Relaxed point defects in Y2Si2O7 (P-1)

Each is one defect in a periodic cell, named by the atoms that it adds and removes. Nearby atoms may have rearranged, and its site needn't be the most stable one. Unless it was free, the lattice is the bulk crystal's, which may come from another functional.

F in place of one O atom (FO55Si16Y16, atomic moments summing to 0.6 μB), loosely relaxed in r2SCAN:
88
Lattice="-6.3989 -6.6304 -0.0028 -6.8168 6.6374 0.0143 0.2058 0.9297 -11.9933" pbc="T T T"
O -4.862 1.485 -11.983
O -11.473 1.519 -11.909
O -6.314 -1.327 -11.033
O -6.562 5.29 -11.014
O -8.452 2.802 -10.868
O -8.226 -3.785 -10.837
Y -4.141 -0.309 -10.774
Y -10.824 -0.304 -10.71
Y -5.946 -3.596 -10.579
Si -7.41 -0.164 -10.618
Si -0.82 -0.171 -10.584
Y -6.139 2.997 -10.615
O -3.955 -2.577 -10.476
O -4.174 4.083 -10.478
Si -9.714 2.982 -9.882
Si -3.114 3.016 -9.886
O -6.238 -5.773 -9.79
O -8.678 -0.677 -9.773
O -6.492 0.885 -9.787
O -2.064 -0.67 -9.705
O -3.95 1.674 -9.522
O -10.512 1.627 -9.439
F -4.463 -0.626 -8.462
O -9.024 -3.135 -8.29
O -6.07 3.374 -8.256
O -9.197 3.509 -8.327
O -5.849 -3.277 -8.234
O -11.147 -0.839 -8.214
Y -12.359 1.131 -7.694
Y -5.769 1.152 -7.726
Y -8.923 -0.821 -7.625
Y -2.356 -0.904 -7.547
O -1.409 1.192 -7.479
O -8.039 1.217 -7.444
Si -5.69 4.69 -7.416
Si -2.491 2.308 -7.137
Si -9.063 2.398 -7.114
Si -5.861 -2.348 -6.915
O -6.699 -0.945 -6.939
O -6.936 5.62 -6.918
O -3.849 1.539 -6.703
O -10.446 1.718 -6.607
O -4.314 -2.119 -6.295
O -4.768 4.238 -6.105
O -8.481 3.304 -5.865
O -8.473 -3.513 -5.758
O -9.22 -0.777 -5.379
O -2.566 -0.615 -5.293
O -6.313 1.907 -5.08
O -6.122 -4.768 -5.042
Si -10.585 -1.485 -4.864
Si -3.919 -1.387 -4.86
Si -7.551 2.837 -4.563
Si -7.365 -3.823 -4.538
O -11.612 -0.313 -4.515
O -5.018 -0.296 -4.493
Y -10.725 1.732 -4.361
Y -4.083 1.789 -4.44
Y -7.296 -0.251 -4.293
Y -0.659 -0.273 -4.24
O -8.495 1.74 -3.767
O -3.782 -2.581 -3.721
O -6.983 -2.473 -3.745
O -7.154 4.146 -3.717
O -1.843 1.726 -3.645
O -4.016 4.036 -3.648
O -9.103 -0.701 -2.545
O -2.444 -0.739 -2.523
O -4.328 1.575 -2.273
O -6.579 0.077 -2.221
O -10.94 1.596 -2.207
O -6.753 6.689 -2.153
Si -3.282 -2.079 -2.135
Si -9.906 -2.05 -2.096
O -8.846 -3.109 -1.492
O -9.051 3.489 -1.517
Y -6.855 -2.076 -1.387
Si -5.596 1.096 -1.415
Y -7.08 4.552 -1.36
Si -12.205 1.106 -1.346
Y -8.79 1.242 -1.282
Y -2.202 1.256 -1.29
O -4.559 -1.888 -1.178
O -11.173 -1.855 -1.121
O -6.467 -4.348 -0.962
O -6.66 2.285 -0.981
O -8.147 -0.57 -0.055
O -1.613 -0.577 -0.004

F in place of one O atom (FO55Si16Y16, charge +1), loosely relaxed in r2SCAN:
88
Lattice="-6.3989 -6.6304 -0.0028 -6.8168 6.6374 0.0143 0.2058 0.9297 -11.9933" pbc="T T T"
O -6.39 -1.383 -11.005
O -6.59 5.263 -11.037
O -1.886 2.767 -10.883
O -8.468 2.79 -10.839
Y -5.966 -3.641 -10.66
Y -10.865 -0.312 -10.687
Y -4.25 -0.321 -10.66
Si -0.855 -0.18 -10.656
Si -7.428 -0.167 -10.604
Y -6.159 2.994 -10.603
O -3.986 -2.577 -10.48
O -4.194 4.063 -10.469
Si -9.742 2.997 -9.878
Si -3.138 2.984 -9.89
O -6.27 -5.79 -9.845
O -8.718 -0.623 -9.767
O -6.433 0.836 -9.788
O -2.1 -0.639 -9.746
O -10.588 1.66 -9.467
O -3.982 1.66 -9.448
O -5.906 -3.225 -8.299
O -8.985 -3.138 -8.336
O -9.225 3.517 -8.311
O -11.13 -0.812 -8.218
O -4.507 -0.836 -8.22
O -6.061 3.412 -8.203
Y -12.318 1.202 -7.762
Y -5.714 1.205 -7.699
Y -8.869 -0.862 -7.61
Y -2.287 -0.853 -7.552
Si -5.491 -1.911 -7.486
O -7.996 1.217 -7.503
O -1.359 1.198 -7.465
Si -5.638 4.728 -7.384
Si -9.044 2.362 -7.142
Si -2.41 2.357 -7.143
O -6.677 -0.988 -6.88
O -6.87 5.645 -6.811
O -3.767 1.614 -6.654
O -10.419 1.651 -6.665
F -4.583 -2.433 -6.221
O -4.666 4.299 -6.082
O -8.312 -3.379 -5.852
O -8.566 3.228 -5.825
O -9.104 -0.722 -5.366
O -2.469 -0.827 -5.276
O -6.09 -4.685 -5.091
O -6.332 1.935 -5.146
Si -10.479 -1.378 -4.859
Si -7.568 2.834 -4.557
Si -7.362 -3.809 -4.55
O -11.496 -0.2 -4.541
O -4.863 -0.175 -4.493
Y -4.175 2.025 -4.481
Y -0.48 -0.226 -4.431
Y -10.693 1.898 -4.435
Y -7.175 -0.271 -4.311
Si -3.592 -1.064 -4.163
O -1.892 1.704 -3.766
O -7.148 4.168 -3.751
O -6.979 -2.478 -3.729
O -8.449 1.74 -3.704
O -3.902 -2.602 -3.587
O -3.988 4.143 -3.637
O -2.861 -0.736 -2.642
O -9.043 -0.696 -2.493
O -10.972 1.617 -2.257
O -4.36 1.681 -2.309
O -6.792 6.651 -2.263
O -6.474 0.016 -2.227
Si -9.884 -2.019 -2.071
Si -3.408 -2.223 -1.977
O -8.859 -3.117 -1.483
O -9.012 3.519 -1.477
Y -6.891 -2.086 -1.374
Si -12.248 1.075 -1.43
Si -5.567 1.097 -1.418
Y -6.989 4.521 -1.385
Y -8.808 1.229 -1.279
Y -2.283 1.288 -1.275
O -11.155 -1.851 -1.104
O -6.527 -4.394 -1.026
O -4.618 -2.013 -0.98
O -6.673 2.239 -0.967
O -1.591 -0.616 -0.121
O -8.109 -0.544 -0.048
O -11.719 0.552 0.005
O -4.956 0.578 -0.014

F in place of one O atom (FO55Si16Y16, charge -3), loosely relaxed in r2SCAN:
88
Lattice="-6.3989 -6.6304 -0.0028 -6.8168 6.6374 0.0143 0.2058 0.9297 -11.9933" pbc="T T T"
O -1.259 0.419 -11.986
O -4.857 1.438 -11.953
O -11.464 1.462 -11.932
O -6.365 -1.371 -11.076
O -6.619 5.244 -10.97
O -8.425 2.837 -10.811
O -1.862 2.814 -10.786
Y -5.942 -3.66 -10.647
O -3.937 -2.557 -10.59
Y -10.894 -0.292 -10.593
Y -4.302 -0.321 -10.586
Si -7.423 -0.178 -10.63
Y -6.166 2.98 -10.587
Si -0.829 -0.17 -10.548
O -4.202 4.07 -10.472
O -8.777 -0.604 -9.887
Si -9.719 3.052 -9.875
O -6.193 -5.828 -9.76
O -6.456 0.834 -9.793
Si -3.148 3.019 -9.839
O -2.137 -0.572 -9.71
O -10.511 1.692 -9.46
O -3.995 1.679 -9.465
O -5.703 -3.326 -8.539
O -9.127 -3.106 -8.255
O -4.733 -0.827 -8.258
O -6.089 3.509 -8.28
O -9.272 3.669 -8.322
O -11.129 -0.732 -8.187
Si -6.094 -1.829 -7.809
Y -8.676 -0.754 -7.657
Y -12.303 1.325 -7.664
Y -5.775 1.268 -7.66
O -8.088 1.403 -7.702
Y -2.491 -0.745 -7.487
O -1.363 1.304 -7.522
Si -5.689 4.809 -7.405
Si -2.457 2.377 -7.103
Si -9.029 2.545 -7.134
O -6.933 5.711 -6.845
O -3.786 1.54 -6.699
O -6.686 -0.389 -6.569
O -10.388 1.881 -6.552
F -5.926 -2.658 -6.307
O -4.792 4.254 -6.119
O -8.247 3.307 -5.901
O -8.407 -3.54 -5.697
O -9.158 -0.847 -5.412
O -2.516 -0.376 -5.199
Si -3.806 -1.533 -5.079
O -6.087 -4.819 -4.977
O -6.145 1.914 -4.979
Si -10.516 -1.54 -4.882
Si -7.314 -3.857 -4.477
O -11.506 -0.338 -4.493
Si -7.427 2.811 -4.545
O -4.894 -0.473 -4.415
Y -7.14 -0.32 -4.417
Y -3.922 1.49 -4.396
Y -10.669 1.739 -4.358
Y -0.561 -0.31 -4.281
O -8.421 1.714 -3.811
O -3.602 -2.639 -3.736
O -6.941 -2.512 -3.692
O -3.945 3.98 -3.663
O -7.098 4.126 -3.674
O -1.764 1.713 -3.547
O -9.111 -0.73 -2.49
O -2.35 -0.763 -2.441
Si -3.244 -2.1 -2.164
O -6.546 0.105 -2.238
O -4.265 1.54 -2.212
O -10.876 1.584 -2.192
O -6.665 6.654 -2.192
Si -9.903 -2.098 -2.1
O -9.02 3.471 -1.483
O -8.825 -3.119 -1.447
Y -6.83 -2.049 -1.421
Si -12.158 1.078 -1.372
Si -5.561 1.075 -1.386
O -4.563 -1.912 -1.264
Y -8.713 1.217 -1.341
Y -2.162 1.243 -1.27
Y -7.074 4.567 -1.342
O -4.788 4.699 -1.137
O -6.429 -4.374 -1.015
O -6.614 2.278 -0.955
O -8.035 -0.496 -0.077

F in place of one O atom (FO55Si16Y16, charge -2, atomic moments summing to 0.6 μB), loosely relaxed in r2SCAN:
88
Lattice="-6.3989 -6.6304 -0.0028 -6.8168 6.6374 0.0143 0.2058 0.9297 -11.9933" pbc="T T T"
O -4.832 1.536 -11.971
O -11.453 1.509 -11.905
O -6.327 -1.308 -11.006
O -6.53 5.34 -11.019
O -8.371 2.882 -10.765
O -8.149 -3.717 -10.688
Y -4.172 -0.267 -10.723
Y -10.816 -0.244 -10.666
Y -5.889 -3.576 -10.55
Si -7.397 -0.11 -10.624
Si -0.759 -0.097 -10.584
Y -6.102 3.067 -10.648
O -3.905 -2.537 -10.536
O -4.131 4.152 -10.464
O -6.442 0.949 -9.859
O -8.678 -0.591 -9.785
O -2.043 -0.576 -9.757
Si -9.671 3.077 -9.844
Si -3.082 3.103 -9.823
O -6.171 -5.746 -9.739
O -3.931 1.756 -9.493
O -10.482 1.72 -9.43
O -4.518 -0.712 -8.478
O -6.082 3.517 -8.31
O -9.26 3.659 -8.259
O -5.693 -3.144 -8.213
O -9.089 -3.016 -8.202
O -11.141 -0.724 -8.184
Y -5.745 1.262 -7.801
Y -8.882 -0.625 -7.619
Y -2.406 -0.633 -7.589
Y -12.321 1.307 -7.61
O -7.985 1.391 -7.601
O -1.361 1.385 -7.52
Si -5.341 -1.742 -7.419
Si -5.704 4.801 -7.415
O -6.674 -0.749 -7.22
Si -2.518 2.399 -7.097
Si -8.999 2.511 -7.101
O -6.942 5.737 -6.889
O -3.797 1.44 -6.785
O -10.305 1.674 -6.601
O -4.828 4.25 -6.119
O -8.322 3.282 -5.835
F -6.62 -2.592 -5.716
O -8.677 -3.667 -5.592
O -9.145 -0.928 -5.411
O -2.639 -0.757 -5.34
O -6.131 -4.869 -5.102
Si -4.028 -1.733 -5.132
O -6.215 1.808 -5.031
Si -10.552 -1.548 -4.864
Si -7.308 -3.804 -4.578
O -5.028 -0.535 -4.579
O -11.52 -0.32 -4.518
Y -3.95 1.457 -4.464
Si -7.448 2.748 -4.527
Y -10.74 1.854 -4.378
Y -7.216 -0.466 -4.309
Y -0.634 -0.341 -4.321
O -8.447 1.672 -3.769
O -1.745 1.622 -3.654
O -7.08 4.076 -3.685
O -3.778 -2.615 -3.603
O -4 3.978 -3.641
O -7.041 -2.641 -3.457
O -9.035 -0.781 -2.53
O -2.333 -0.786 -2.481
O -4.264 1.484 -2.299
O -6.534 0.055 -2.225
O -10.873 1.567 -2.196
O -6.689 6.703 -2.2
Si -9.897 -2.105 -2.103
Si -3.257 -2.08 -2.104
O -8.873 -3.154 -1.408
Si -12.154 1.095 -1.354
Si -5.549 1.082 -1.429
Y -8.724 1.228 -1.382
Y -2.104 1.244 -1.379
O -9.023 3.486 -1.448
Y -7.064 4.587 -1.385
Y -6.851 -2.089 -1.339
O -11.164 -1.851 -1.136
O -4.511 -1.831 -1.111
O -6.608 2.295 -1.033
O -6.405 -4.352 -0.942
O -8.126 -0.513 -0.06
O -1.47 -0.453 -0.008

F in place of one O atom (FO55Si16Y16, charge +1), loosely relaxed in HSE06:
88
Lattice="-6.3989 -6.6304 -0.0028 -6.8168 6.6374 0.0143 0.2058 0.9297 -11.9933" pbc="T T T"
O -1.506 0.307 -11.978
O -4.898 1.484 -11.96
O -11.531 1.49 -11.898
O -6.289 -1.296 -11.009
O -6.571 5.306 -11.023
Y -4.064 -0.336 -10.897
O -8.497 2.806 -10.865
O -1.872 2.803 -10.865
Y -10.819 -0.342 -10.706
Y -5.986 -3.608 -10.622
Si -0.846 -0.176 -10.579
Si -7.393 -0.138 -10.594
Y -6.19 2.995 -10.633
O -3.998 -2.576 -10.448
O -4.213 4.017 -10.441
Si -3.144 2.937 -9.886
Si -9.755 2.972 -9.88
O -6.293 -5.76 -9.781
O -8.671 -0.676 -9.773
O -2.07 -0.707 -9.676
O -6.517 0.907 -9.709
O -3.938 1.569 -9.487
O -10.569 1.629 -9.442
O -9.015 -3.191 -8.321
F -4.545 -0.902 -8.261
O -9.231 3.479 -8.32
O -5.867 -3.238 -8.237
O -11.091 -0.813 -8.234
O -6.075 3.437 -8.245
Y -12.318 1.178 -7.719
Y -5.806 1.316 -7.672
Y -8.866 -0.903 -7.62
Y -2.09 -0.978 -7.518
Si -5.506 -1.977 -7.36
O -8.056 1.186 -7.424
O -1.381 1.158 -7.442
Si -5.604 4.729 -7.415
Si -2.447 2.301 -7.126
Si -9.08 2.364 -7.109
O -6.654 -0.949 -6.938
O -6.824 5.667 -6.879
O -3.831 1.6 -6.652
O -10.462 1.724 -6.582
O -4.45 -2.268 -6.171
O -4.694 4.27 -6.118
O -8.311 -3.418 -5.861
O -8.465 3.324 -5.914
O -9.197 -0.746 -5.381
O -2.569 -0.709 -5.347
O -6.33 1.93 -5.116
O -6.123 -4.719 -5.026
Si -10.557 -1.446 -4.855
Si -3.94 -1.404 -4.85
Si -7.57 2.855 -4.584
Si -7.38 -3.803 -4.535
O -11.61 -0.302 -4.499
O -5.009 -0.274 -4.523
Y -4.147 1.813 -4.402
Y -7.302 -0.25 -4.275
Y -10.771 1.759 -4.347
Y -0.668 -0.255 -4.234
O -6.983 -2.457 -3.751
O -8.51 1.755 -3.804
O -3.796 -2.571 -3.694
O -1.903 1.743 -3.715
O -3.995 4.059 -3.656
O -7.168 4.16 -3.737
O -9.083 -0.696 -2.526
O -2.448 -0.719 -2.545
O -6.566 0.087 -2.228
O -10.939 1.575 -2.186
O -4.33 1.584 -2.241
Si -3.266 -2.063 -2.139
Si -9.894 -2.044 -2.096
O -6.79 6.706 -2.145
O -8.831 -3.101 -1.497
O -9.039 3.501 -1.529
Y -6.864 -2.055 -1.376
Si -5.605 1.101 -1.397
Y -7.072 4.547 -1.367
Si -12.216 1.101 -1.34
Y -8.789 1.252 -1.289
Y -2.205 1.269 -1.299
O -4.534 -1.869 -1.165
O -11.163 -1.857 -1.124
O -6.467 -4.339 -0.956
O -6.672 2.287 -0.971
O -8.102 -0.532 -0.036

F in place of one O atom (FO55Si16Y16, atomic moments summing to 0.5 μB), relaxed in HSE06:
88
Lattice="-6.3989 -6.6304 -0.0028 -6.8168 6.6374 0.0143 0.2058 0.9297 -11.9933" pbc="T T T"
O -4.874 1.479 -11.976
O -11.486 1.509 -11.907
O -6.309 -1.317 -11.036
O -6.556 5.298 -11.024
O -8.457 2.808 -10.861
O -8.231 -3.78 -10.834
Y -4.139 -0.311 -10.767
Y -10.825 -0.308 -10.707
Y -5.953 -3.594 -10.582
Si -7.407 -0.156 -10.624
Si -0.815 -0.165 -10.595
Y -6.144 3.001 -10.615
O -3.963 -2.582 -10.466
O -4.182 4.083 -10.469
Si -9.719 2.979 -9.877
Si -3.117 3.018 -9.883
O -6.243 -5.769 -9.789
O -8.675 -0.67 -9.78
O -6.499 0.893 -9.784
O -2.056 -0.67 -9.716
O -3.949 1.676 -9.523
O -10.51 1.62 -9.44
F -4.439 -0.613 -8.456
O -9.029 -3.139 -8.284
O -6.057 3.382 -8.262
O -9.204 3.502 -8.32
O -5.841 -3.28 -8.24
O -11.133 -0.825 -8.213
Y -12.361 1.136 -7.703
Y -5.769 1.164 -7.738
Y -2.328 -0.903 -7.56
Y -8.905 -0.824 -7.633
O -1.417 1.192 -7.474
O -8.045 1.215 -7.441
Si -5.678 4.7 -7.427
Si -2.494 2.311 -7.127
Si -9.071 2.392 -7.107
O -6.681 -0.946 -6.973
Si -5.854 -2.353 -6.923
O -6.926 5.628 -6.942
O -3.857 1.555 -6.689
O -10.455 1.721 -6.596
O -4.315 -2.113 -6.302
O -4.77 4.253 -6.111
O -8.481 3.288 -5.859
O -8.471 -3.519 -5.75
O -9.21 -0.785 -5.388
O -2.557 -0.631 -5.306
O -6.323 1.899 -5.054
O -6.132 -4.772 -5.006
Si -10.578 -1.481 -4.87
Si -3.914 -1.389 -4.868
Si -7.563 2.83 -4.552
Si -7.377 -3.825 -4.526
O -11.606 -0.313 -4.517
O -5.011 -0.297 -4.503
Y -10.746 1.736 -4.353
Y -4.107 1.789 -4.426
Y -7.298 -0.262 -4.28
Y -0.661 -0.273 -4.232
O -8.508 1.73 -3.766
O -3.778 -2.576 -3.724
O -6.993 -2.476 -3.734
O -4.013 4.042 -3.655
O -7.167 4.143 -3.714
O -1.863 1.722 -3.648
O -9.105 -0.697 -2.544
O -2.444 -0.737 -2.527
O -4.331 1.57 -2.264
O -6.573 0.071 -2.222
O -10.943 1.59 -2.202
O -6.75 6.684 -2.156
Si -3.277 -2.078 -2.138
Si -9.903 -2.049 -2.101
O -8.839 -3.105 -1.5
O -9.043 3.491 -1.527
Y -6.849 -2.079 -1.381
Si -5.599 1.089 -1.407
Y -7.075 4.547 -1.36
Si -12.208 1.099 -1.343
Y -8.791 1.246 -1.285
Y -2.2 1.26 -1.3
O -4.552 -1.892 -1.179
O -11.17 -1.862 -1.128
O -6.471 -4.356 -0.96
O -6.665 2.276 -0.977
O -8.136 -0.561 -0.06
O -1.602 -0.57 -0.013

F in place of one O atom (FO55Si16Y16, charge -1), relaxed in HSE06:
88
Lattice="-6.3989 -6.6304 -0.0028 -6.8168 6.6374 0.0143 0.2058 0.9297 -11.9933" pbc="T T T"
O -4.9 1.483 -11.981
O -11.496 1.511 -11.88
O -6.306 -1.306 -11.024
O -6.554 5.312 -11.027
O -8.452 2.823 -10.853
O -8.204 -3.744 -10.829
Y -4.136 -0.295 -10.782
Y -10.84 -0.289 -10.68
Si -7.407 -0.148 -10.624
Si -0.814 -0.149 -10.597
Y -6.135 3.003 -10.616
Y -5.955 -3.575 -10.506
O -3.963 -2.569 -10.453
O -4.18 4.095 -10.494
Si -9.716 2.993 -9.87
Si -3.112 3.031 -9.911
O -6.249 -5.766 -9.766
O -8.678 -0.655 -9.776
O -6.508 0.907 -9.782
O -2.057 -0.666 -9.728
O -3.929 1.68 -9.571
O -10.519 1.645 -9.432
F -4.453 -0.6 -8.494
O -9.067 -3.137 -8.303
O -6.056 3.374 -8.266
O -9.208 3.512 -8.308
O -11.145 -0.824 -8.218
O -5.926 -3.303 -8.107
Y -5.817 1.112 -7.715
Y -2.389 -0.89 -7.568
Y -8.909 -0.838 -7.619
Y -12.395 1.146 -7.649
O -8.067 1.212 -7.459
O -1.46 1.189 -7.48
Si -5.694 4.701 -7.435
Si -2.561 2.296 -7.16
Si -9.079 2.394 -7.101
O -6.949 5.623 -6.955
O -6.72 -0.951 -6.914
Si -6.028 -2.458 -6.689
O -3.899 1.488 -6.741
O -10.449 1.706 -6.587
O -4.39 -2.137 -6.263
O -4.782 4.265 -6.118
O -8.473 3.271 -5.853
O -8.647 -3.565 -5.747
O -9.214 -0.782 -5.378
O -2.562 -0.654 -5.316
O -6.067 -4.888 -5.077
O -6.297 1.898 -5.07
Si -10.571 -1.504 -4.863
Si -3.924 -1.409 -4.87
Si -7.207 -3.678 -4.794
Si -7.531 2.827 -4.553
O -11.59 -0.346 -4.467
O -4.976 -0.284 -4.467
Y -3.966 1.781 -4.445
Y -7.257 -0.27 -4.299
Y -10.721 1.69 -4.345
Y -0.658 -0.21 -4.25
O -8.477 1.728 -3.758
O -3.76 -2.585 -3.711
O -6.975 -2.462 -3.697
O -1.741 1.786 -3.75
O -7.155 4.146 -3.715
O -3.997 4.025 -3.647
O -9.09 -0.697 -2.544
O -2.416 -0.727 -2.538
O -4.283 1.56 -2.27
O -6.566 0.098 -2.227
O -10.912 1.584 -2.176
Si -3.255 -2.066 -2.144
Si -9.889 -2.047 -2.103
O -6.75 6.73 -2.14
O -8.83 -3.096 -1.483
O -9.022 3.508 -1.519
Y -6.837 -2.074 -1.408
Si -5.571 1.107 -1.424
Y -2.109 1.287 -1.384
Y -7.058 4.574 -1.378
Si -12.187 1.121 -1.316
Y -8.746 1.249 -1.312
O -4.528 -1.87 -1.182
O -11.161 -1.845 -1.137
O -6.631 2.305 -0.998
O -6.43 -4.321 -0.932
O -8.128 -0.548 -0.061
O -1.589 -0.54 -0.015

Hf in place of one Y atom (HfO56Si16Y15, charge +1), loosely relaxed in r2SCAN:
88
Lattice="-6.3989 -6.6304 -0.0028 -6.8168 6.6374 0.0143 0.2058 0.9297 -11.9933" pbc="T T T"
O -4.868 1.481 -11.943
O -11.618 1.54 -11.817
O -6.515 5.376 -10.981
O -6.325 -1.443 -10.945
O -8.48 2.804 -10.858
O -8.053 -3.701 -10.739
Y -10.751 -0.354 -10.716
Y -4.183 -0.312 -10.706
Hf -5.954 -3.617 -10.632
Si -7.373 -0.204 -10.572
Si -0.811 -0.099 -10.613
Y -6.138 3.013 -10.601
O -4.073 -2.688 -10.512
O -4.11 4.025 -10.52
Si -9.749 2.949 -9.877
Si -3.026 3.016 -9.864
O -6.337 -5.587 -9.816
O -2.052 -0.683 -9.772
O -6.4 0.838 -9.78
O -8.664 -0.658 -9.738
O -3.8 1.631 -9.509
O -10.541 1.593 -9.44
O -5.841 -3.213 -8.439
O -9.015 -3.092 -8.287
O -11.161 -0.804 -8.281
O -4.502 -0.812 -8.298
O -6.046 3.396 -8.269
O -9.256 3.509 -8.328
Y -12.329 1.207 -7.702
Y -5.738 1.183 -7.684
Y -8.91 -0.823 -7.577
Y -2.274 -0.836 -7.603
Si -5.457 -1.91 -7.534
O -8.006 1.239 -7.476
O -1.38 1.238 -7.455
Si -5.666 4.728 -7.444
Si -9.053 2.392 -7.117
Si -2.433 2.39 -7.109
O -6.712 -1.009 -7.017
O -6.906 5.656 -6.922
O -10.41 1.656 -6.611
O -3.797 1.652 -6.642
O -4.573 -2.368 -6.199
O -4.73 4.301 -6.138
O -8.492 3.292 -5.862
O -8.292 -3.352 -5.836
O -2.646 -0.756 -5.379
O -9.242 -0.712 -5.331
O -6.114 -4.729 -5.07
O -6.331 1.909 -5.081
Si -10.6 -1.459 -4.851
Si -4.018 -1.488 -4.914
O -5.048 -0.318 -4.556
Si -7.57 2.838 -4.555
Si -7.354 -3.806 -4.545
O -11.649 -0.315 -4.471
Y -10.753 1.734 -4.353
Y -4.152 1.761 -4.409
Y -7.31 -0.27 -4.27
Y -0.711 -0.284 -4.304
O -3.823 -2.602 -3.699
O -6.949 -2.491 -3.706
O -8.503 1.748 -3.743
O -1.892 1.729 -3.737
O -7.159 4.155 -3.722
O -4.01 4.046 -3.65
O -2.448 -0.74 -2.559
O -9.031 -0.722 -2.517
O -6.561 0.109 -2.208
O 0.006 0.145 -2.183
O -4.309 1.571 -2.238
Si -9.881 -2.051 -2.101
Si -3.29 -2.076 -2.138
O -10.924 1.56 -2.14
O -8.836 -3.128 -1.492
O -9.037 3.509 -1.514
Y -6.85 -2.051 -1.377
Si -5.579 1.106 -1.375
Y -2.184 1.239 -1.367
Y -7.074 4.584 -1.377
Si -12.22 1.115 -1.313
Y -8.736 1.255 -1.297
O -4.554 -1.877 -1.157
O -11.144 -1.789 -1.125
O -6.63 2.317 -0.95
O -6.442 -4.319 -0.825
O -8.069 -0.584 -0.018
O -1.587 -0.524 -0.042

Hf in place of one Y atom (HfO56Si16Y15, charge -1), loosely relaxed in r2SCAN:
88
Lattice="-6.3989 -6.6304 -0.0028 -6.8168 6.6374 0.0143 0.2058 0.9297 -11.9933" pbc="T T T"
O -4.893 1.449 -11.955
O -6.353 -1.346 -11.019
O -6.564 5.255 -11.038
O -1.83 2.791 -10.794
Y -10.843 -0.299 -10.705
Y -4.25 -0.307 -10.668
Si -0.801 -0.17 -10.668
O -8.425 2.828 -10.74
Y -5.938 -3.629 -10.635
Si -7.411 -0.139 -10.615
Y -6.151 2.982 -10.601
O -3.967 -2.567 -10.457
O -4.172 4.071 -10.449
O -6.184 -5.805 -9.877
O -8.713 -0.618 -9.805
O -2.092 -0.638 -9.838
Si -9.725 3.009 -9.821
Si -3.11 3.004 -9.843
O -6.454 0.838 -9.723
O -3.976 1.674 -9.454
O -10.564 1.663 -9.428
O -5.874 -3.189 -8.289
O -9.009 -3.078 -8.28
O -11.11 -0.796 -8.184
O -4.512 -0.789 -8.216
O -6.028 3.411 -8.239
O -9.282 3.542 -8.241
Y -2.265 -0.782 -7.661
Y -12.344 1.202 -7.705
O -1.412 1.248 -7.712
Y -8.861 -0.827 -7.627
Y -5.714 1.25 -7.63
Si -5.478 -1.881 -7.446
O -8.078 1.261 -7.427
Si -5.665 4.737 -7.401
Si -2.314 2.412 -7.094
Si -9.069 2.445 -7.009
O -6.946 5.636 -6.966
O -6.694 -0.918 -6.933
O -3.708 1.708 -6.609
O -10.454 1.819 -6.415
O -4.634 -2.366 -6.101
O -4.829 4.325 -6.035
O -8.04 -3.439 -5.841
O -8.385 3.347 -5.837
O -6.183 -5.21 -5.549
O -9.187 -0.825 -5.419
O -2.632 -0.764 -5.428
O -6.258 1.915 -5.13
Si -3.985 -1.466 -4.886
Si -10.555 -1.416 -4.819
O -4.979 -0.285 -4.498
Si -7.512 2.803 -4.542
Si -7.033 -3.843 -4.445
Y -0.694 -0.358 -4.357
O -11.516 -0.205 -4.401
Y -4.032 1.797 -4.397
Hf -11.302 1.897 -4.432
Y -7.298 -0.267 -4.338
O -3.774 -2.655 -3.74
O -7.159 -2.35 -3.677
O -8.425 1.714 -3.742
O -1.754 1.678 -3.739
O -7.085 4.116 -3.698
O -4.014 4.049 -3.638
O -2.474 -0.774 -2.6
O -9.145 -0.709 -2.481
O -10.992 1.633 -2.419
Si -3.295 -2.114 -2.156
O -6.56 0.075 -2.24
O -4.304 1.554 -2.233
O -6.747 6.672 -2.224
Si -9.911 -2.08 -2.074
O -8.849 -3.137 -1.468
Si -12.188 1.108 -1.453
O -9.056 3.48 -1.509
Y -6.862 -2.061 -1.428
Si -5.594 1.072 -1.397
Y -8.793 1.234 -1.401
Y -2.144 1.227 -1.375
Y -7.05 4.521 -1.398
O -4.572 -1.911 -1.203
O -4.783 4.715 -1.092
O -6.451 -4.376 -0.981
O -6.656 2.265 -0.976
O -1.486 -0.551 -0.111
O -8.077 -0.495 -0.054
O -11.529 0.623 -0.056
